Crystal record: Hf2PtAu (P21/m)

The starting structure is a guess, made by putting other elements into another crystal's structure, and relaxing or resizing it with learned potentials.

r2SCAN: meta-GGA DFT (our DFT code), gave the structure
HSE06: hybrid DFT (our DFT code), at the r2SCAN geometry
PBEsol: plane-wave DFT (our DFT code), relaxed for itself
PET-OMAD-S: machine-learned potential, relaxed for itself

Computing times, on virtual CPUs of a shared Intel Xeon server
Method | k-points | One run
r2SCAN (our DFT code) | 7×8×6 | 2.3 min on 2 CPUs
r2SCAN (GPAW) | 7×8×6 | not given
PBEsol (our DFT code) | 7×8×6 | 3.1 min on 1 CPU
r2SCAN-L (VASP) | 7×8×6 | not given
r2SCAN+SOC (our DFT code) | 7×8×6 | 3.8 min on 4 CPUs
HSE06 (our DFT code) | 7×8×6 | 2.1 min on 12 CPUs
PET-OMAD-S | n/a | under 1 s on 1 CPU
One run is the wall time to compute the 8-atom cell from scratch, at fixed geometry with those k-points, plus any analysis of its bands, orbitals and charges, which differs between methods.

HSE06 tends to make a metal's bands too wide and its moments too large, so a GGA is often nearer to measurement. The density of states is a broadened average over interpolated bands, and can be 20% or more from the value at the Fermi level itself.

data_Hf2PtAu
_symmetry_space_group_name_H-M 'P21/m'
_symmetry_Int_Tables_number 11
_cell_length_a 5.505
_cell_length_b 4.319
_cell_length_c 6.883
_cell_angle_alpha 90
_cell_angle_beta 109.45
_cell_angle_gamma 90
loop_
_atom_site_label
_atom_site_fract_x
_atom_site_fract_y
_atom_site_fract_z
Hf1 0.206 0.75 0.4322
Hf2 0.7756 0.25 0.0782
Pt1 0.322 0.25 0.7042
Au1 0.3131 0.25 0.2069

At 0 K, PBEsol finds no imaginary vibration at the zone centre, though PET-OMAD-S finds it unstable, with imaginary vibration in a supercell of 64 atoms (down to 38i cm⁻¹).

Property | r2SCAN | HSE06 | PBEsol | PET-OMAD-S
Formation energy (eV/atom) | −0.879 | n/a | −0.812 | −0.838
Volume per atom (Å³) | 19.29 | n/a | 18.89 | 18.83
Bulk modulus (GPa) | n/a | n/a | 173 | 163
Density of states at E_F (states/eV per atom) | 0.55 | 0.44 | 0.56 | n/a
Shear modulus (GPa) | n/a | n/a | 50 | 56
Debye temperature from elasticity (K) | n/a | n/a | 219 | 232
Highest phonon at Γ (cm⁻¹) | n/a | n/a | 160 | 154

It has no band gap in r2SCAN. It has none in HSE06 either.